Relaxed surfaces of MgRe2N4 (Pnnm)

Miller indices refer to the conventional cell with roughly a = 10.5 Å, b = 4.9 Å, c = 2.8 Å. A slab's termination, or an adsorbate's site, needn't be the most stable one. Unless it was free, the lattice is the bulk crystal's, which may come from another functional.

A (100) slab (4 Mg, 16 N and 8 Re atoms), relaxed in r2SCAN:
28
Lattice="5.6045 0 0 2.7483 4.8844 0 0 0 25.4521" pbc="T T F"
Mg 5.522 4.868 7.547
N 1.378 0.788 8.721
N 5.539 3.257 8.721
N 4.123 0.772 8.764
N 2.701 3.218 8.806
Re 5.548 1.606 9.888
Re 4.106 4.04 9.978
Re 2.733 1.611 10.054
Re 6.921 4.034 10.054
N 1.298 0.786 11.207
N 5.498 3.188 11.207
N 4.205 0.82 11.258
N 2.752 3.248 11.312
Mg 5.6 0.009 12.726
Mg 4.181 2.434 12.726
N 4.172 4.078 14.14
N 5.576 1.622 14.194
N 2.878 1.656 14.245
N 7.031 4.139 14.245
Re 1.444 0.831 15.398
Re 5.609 3.293 15.398
Re 2.818 3.287 15.474
Re 4.233 0.836 15.565
N 4.224 4.108 16.647
N 2.798 1.654 16.731
N 5.658 1.67 16.688
N 6.99 4.07 16.731
Mg 1.403 2.459 17.905

A (100) slab (2 Mg, 8 N and 4 Re atoms), relaxed in r2SCAN with the first 7 atoms held:
14
Lattice="2.8291 0 0 0 4.838 0 0 0 24.0136" pbc="T T F"
Re 1.415 0.741 9.914
Re 0 3.16 10.072
N 0 1.498 11.197
N 1.415 4.028 11.288
Mg 0 0 12.726
N 1.415 0.81 14.165
N 0 3.34 14.255
Mg 1.415 2.434 7.302
N 0 1.605 8.69
N 1.415 3.925 8.78
Re 0 1.683 15.414
Re 1.415 4.091 15.544
N 1.415 0.908 16.611
N 0 3.259 16.67

A (310) slab (8 Mg, 32 N and 16 Re atoms), relaxed in r2SCAN:
56
Lattice="2.8291 0 0 0 18.1706 0 0 0 25.8012" pbc="T T F"
N 1.415 2.314 7.263
Re 1.415 0.379 7.654
N 0 17.149 7.734
N 1.415 11.536 7.79
N 0 8.681 8.01
Re 0 10.339 8.538
Mg 1.415 15.694 8.459
Re 0 2.484 8.726
Mg 0 6.79 8.739
N 0 4.573 8.799
N 0 14.056 9.015
N 1.415 1.117 9.408
Re 1.415 12.616 9.565
N 1.415 10.544 10.012
N 1.415 6.464 10.224
Re 1.415 4.381 10.295
N 1.415 15.939 10.517
N 0 2.974 10.754
N 0 12.573 11.048
Re 0 14.559 11.066
Mg 1.415 1.461 11.471
Mg 0 10.503 11.613
Re 0 6.371 11.726
N 0 8.363 11.905
N 0 18.04 12.032
N 1.415 4.974 12.225
Re 1.415 16.589 12.426
N 1.415 14.521 12.556
N 1.415 10.227 13.245
Re 1.415 8.159 13.375
N 1.415 1.603 13.576
N 0 6.708 13.769
N 0 16.385 13.897
Re 0 0.206 14.075
Mg 0 14.244 14.188
Mg 1.415 5.116 14.331
Re 0 10.189 14.735
N 0 12.175 14.754
N 0 3.603 15.047
N 1.415 8.808 15.284
Re 1.415 2.196 15.506
N 1.415 0.113 15.577
N 1.415 14.204 15.79
Re 1.415 12.131 16.236
N 1.415 5.46 16.393
N 0 10.692 16.786
N 0 2.005 17.002
Re 0 4.094 17.075
Mg 0 17.958 17.062
Mg 1.415 9.054 17.342
Re 0 14.409 17.263
N 0 16.067 17.791
N 1.415 13.212 18.011
Re 1.415 6.198 18.147
N 0 7.599 18.067
N 1.415 4.264 18.538

A (110) slab (12 Mg, 48 N and 24 Re atoms), relaxed in r2SCAN:
84
Lattice="5.6582 0 0 0 11.9548 0 0 0 27.3451" pbc="T T F"
N 1.415 6.358 6.13
N 4.244 4.967 6.838
Re 0.008 6.108 7.33
Re 2.822 6.108 7.33
N 1.415 11.154 7.997
N 4.244 11.154 7.997
N 2.835 7.806 8.326
N 5.653 7.806 8.326
Re 1.415 0.606 9.025
Re 4.244 0.605 9.025
Mg 0 9.904 9.02
Mg 2.83 9.904 9.02
N 0.005 2.187 9.091
N 2.825 2.187 9.091
Mg 4.244 3.809 9.233
N 0.008 5.476 9.27
N 2.822 5.476 9.27
Mg 1.415 3.844 9.376
Re 1.415 6.983 9.58
Re 4.244 6.978 9.593
N 0 11.896 10.284
N 2.83 11.896 10.284
N 1.415 8.892 10.389
N 4.244 8.89 10.395
Re 2.831 1.765 11.182
Re 5.658 1.765 11.182
N 1.415 3.23 11.333
N 4.244 3.233 11.306
N 1.415 6.684 11.572
N 4.244 6.683 11.578
Re 0 8.166 11.711
Re 2.83 8.166 11.711
N 1.415 1.029 12.47
N 4.244 1.031 12.467
N 2.831 9.885 12.766
N 5.657 9.885 12.766
Re 1.415 2.893 13.317
Re 4.244 2.897 13.308
N 0.001 4.353 13.595
N 2.829 4.353 13.595
Mg 1.415 5.966 13.648
Mg 4.244 5.966 13.648
Mg 0 11.943 13.648
Mg 2.83 11.943 13.648
N 0.001 7.578 13.701
N 2.829 7.578 13.701
Re 1.415 9.038 13.979
Re 4.244 9.034 13.988
N 2.831 2.047 14.53
N 5.657 2.047 14.53
N 1.415 10.902 14.827
N 4.244 10.9 14.829
Re 0 3.766 15.586
Re 2.83 3.766 15.586
N 1.415 5.247 15.725
N 4.244 5.249 15.718
N 1.415 8.701 15.963
N 4.244 8.699 15.991
Re 2.831 10.166 16.114
Re 5.658 10.166 16.114
N 1.415 3.039 16.907
N 4.244 3.041 16.901
N 0 0.035 17.012
N 2.83 0.035 17.012
Re 1.415 4.948 17.716
Re 4.244 4.953 17.703
Mg 1.415 8.087 17.921
N 0.008 6.456 18.026
N 2.822 6.456 18.026
Mg 4.244 8.122 18.063
N 0.005 9.745 18.205
N 2.825 9.745 18.205
Mg 0 2.027 18.276
Mg 2.83 2.027 18.276
Re 1.415 11.325 18.272
Re 4.244 11.326 18.271
N 2.835 4.125 18.97
N 5.653 4.125 18.97
N 1.415 0.777 19.299
N 4.244 0.777 19.299
Re 0.008 5.823 19.966
Re 2.822 5.823 19.966
N 4.244 6.964 20.458
N 1.415 5.573 21.166

A (210) slab (12 Mg, 48 N and 24 Re atoms), relaxed in r2SCAN:
84
Lattice="5.6582 0 0 0 14.5992 0 0 0 25.3884" pbc="T T F"
N 2.829 2.862 6.718
N 0 2.45 7.117
N 1.374 5.36 7.568
N 4.284 5.36 7.568
Re 2.829 4.117 7.852
Mg 0 0.669 8.041
Re 0 3.945 7.974
N 0 10.46 8.591
N 2.829 10.463 8.565
Re 1.408 11.852 8.711
Re 4.25 11.852 8.711
N 1.387 13.9 8.769
N 4.271 13.9 8.769
Mg 1.418 8.979 9.154
Mg 4.24 8.979 9.154
N 1.418 3.729 9.393
N 4.24 3.729 9.393
N 0 7.336 9.415
N 2.829 7.335 9.401
Re 1.41 5.841 9.605
Re 4.249 5.841 9.605
Re 2.829 13.678 10.229
Re 0 13.616 10.289
N 1.437 12.173 10.588
N 4.221 12.173 10.588
N 0 1.021 10.682
N 2.829 1.046 10.704
Mg 2.829 3.21 10.893
Mg 0 3.257 10.954
N 0 5.404 11.021
N 2.829 5.393 11.012
N 1.414 8.798 11.249
N 4.245 8.798 11.249
Re 0 7.341 11.505
Re 2.829 7.336 11.496
Re 1.415 0.587 12.134
Re 4.243 0.587 12.134
N 0 13.709 12.346
N 2.829 13.713 12.308
N 1.413 2.633 12.434
N 4.245 2.633 12.434
Mg 1.415 12.109 12.694
Mg 4.244 12.109 12.694
N 1.416 6.986 12.954
N 4.243 6.986 12.954
N 2.829 10.51 13.042
N 0 10.505 13.08
Re 1.414 9.032 13.254
Re 4.244 9.032 13.254
Re 0 2.284 13.892
Re 2.829 2.278 13.883
N 1.416 0.821 14.14
N 4.243 0.821 14.14
N 0 4.226 14.376
N 2.829 4.215 14.367
Mg 2.829 6.362 14.434
Mg 0 6.41 14.496
N 0 8.573 14.684
N 2.829 8.599 14.706
N 1.392 12.046 14.8
N 4.266 12.046 14.8
Re 2.829 10.603 15.099
Re 0 10.54 15.16
Re 1.419 3.778 15.783
Re 4.239 3.778 15.783
N 0 2.285 15.988
N 2.829 2.283 15.973
N 1.411 5.891 15.995
N 4.247 5.891 15.995
Mg 1.411 0.641 16.235
Mg 4.247 0.641 16.235
N 1.442 10.319 16.619
N 4.216 10.319 16.619
Re 1.421 12.366 16.677
Re 4.237 12.366 16.677
N 0 13.756 16.823
N 2.829 13.759 16.797
Mg 2.829 8.95 17.347
Re 2.829 5.674 17.414
Re 0 5.503 17.537
N 1.455 4.26 17.821
N 4.203 4.26 17.821
N 2.829 7.169 18.272
N 0 6.757 18.671

A (401) slab (12 Mg, 48 N and 24 Re atoms), relaxed in r2SCAN:
84
Lattice="4.838 0 0 0 15.7345 0 0 0 25.5646" pbc="T T F"
N 1.486 14.531 6.957
N 3.219 6.966 7.268
N 3.287 3.42 7.442
Mg 2.552 9.021 7.433
N 1.688 11.083 7.44
Re 0.92 13.038 7.576
Re 3.943 5.422 7.728
N 0.868 5.68 8.143
Mg 0.043 0.113 8.192
N 4.053 13.621 8.189
N 0.83 2.082 8.364
Re 1.65 3.925 8.421
N 3.968 10.025 8.469
Re 3.214 11.913 8.553
Re 4.094 2.998 9.349
Mg 2.217 6.887 9.327
Re 0.761 10.781 9.334
N 3.35 1.07 9.377
N 3.181 4.944 9.425
N 1.601 8.899 9.364
N 1.588 12.754 9.393
Re 1.673 1.828 10.242
N 0.898 3.73 10.268
N 0.803 15.702 10.331
N 3.902 7.909 10.432
Re 3.168 9.811 10.392
N 4.047 11.686 10.361
Mg 4.833 13.736 10.389
N 3.231 2.777 11.217
N 1.511 10.59 11.225
Re 4.095 0.925 11.32
Mg 2.407 4.81 11.339
Re 0.732 8.696 11.251
N 1.582 6.832 11.36
N 3.33 14.752 11.422
N 0.913 1.701 12.146
N 4.023 9.639 12.242
Re 1.67 15.538 12.223
Re 3.149 7.78 12.34
Mg 0.016 11.681 12.344
N 3.909 5.879 12.414
N 0.806 13.68 12.377
N 3.225 0.765 13.187
Mg 2.435 2.765 13.22
Re 0.73 6.665 13.225
N 1.49 8.566 13.151
N 1.604 4.807 13.322
Re 4.089 14.642 13.342
N 3.332 12.744 13.419
N 0.911 15.428 14.143
N 4.002 7.613 14.205
Mg 4.826 9.636 14.225
Re 1.676 13.52 14.245
N 3.93 3.856 14.339
Re 3.151 5.749 14.313
N 0.812 11.668 14.348
N 1.483 6.537 15.133
Mg 2.414 0.709 15.176
N 1.628 2.759 15.204
Re 0.749 4.634 15.172
N 3.222 14.478 15.233
N 3.317 10.716 15.296
Re 4.092 12.617 15.323
N 0.762 9.502 16.14
N 4.007 1.691 16.171
Re 3.18 3.664 16.23
N 4.02 5.546 16.201
Mg 4.636 7.558 16.238
Re 1.675 11.447 16.216
N 0.931 13.375 16.187
Re 0.795 2.532 17.012
N 1.549 4.42 17.095
Re 4.069 10.521 17.143
N 3.249 12.363 17.2
N 1.634 0.825 17.376
N 3.287 8.765 17.422
Mg 2.462 14.333 17.373
Re 1.524 9.024 17.836
Re 3.339 1.407 17.988
N 4.107 3.362 18.125
Mg 0.133 5.425 18.131
N 0.868 11.025 18.123
N 0.8 7.479 18.296
N 3.905 15.649 18.607
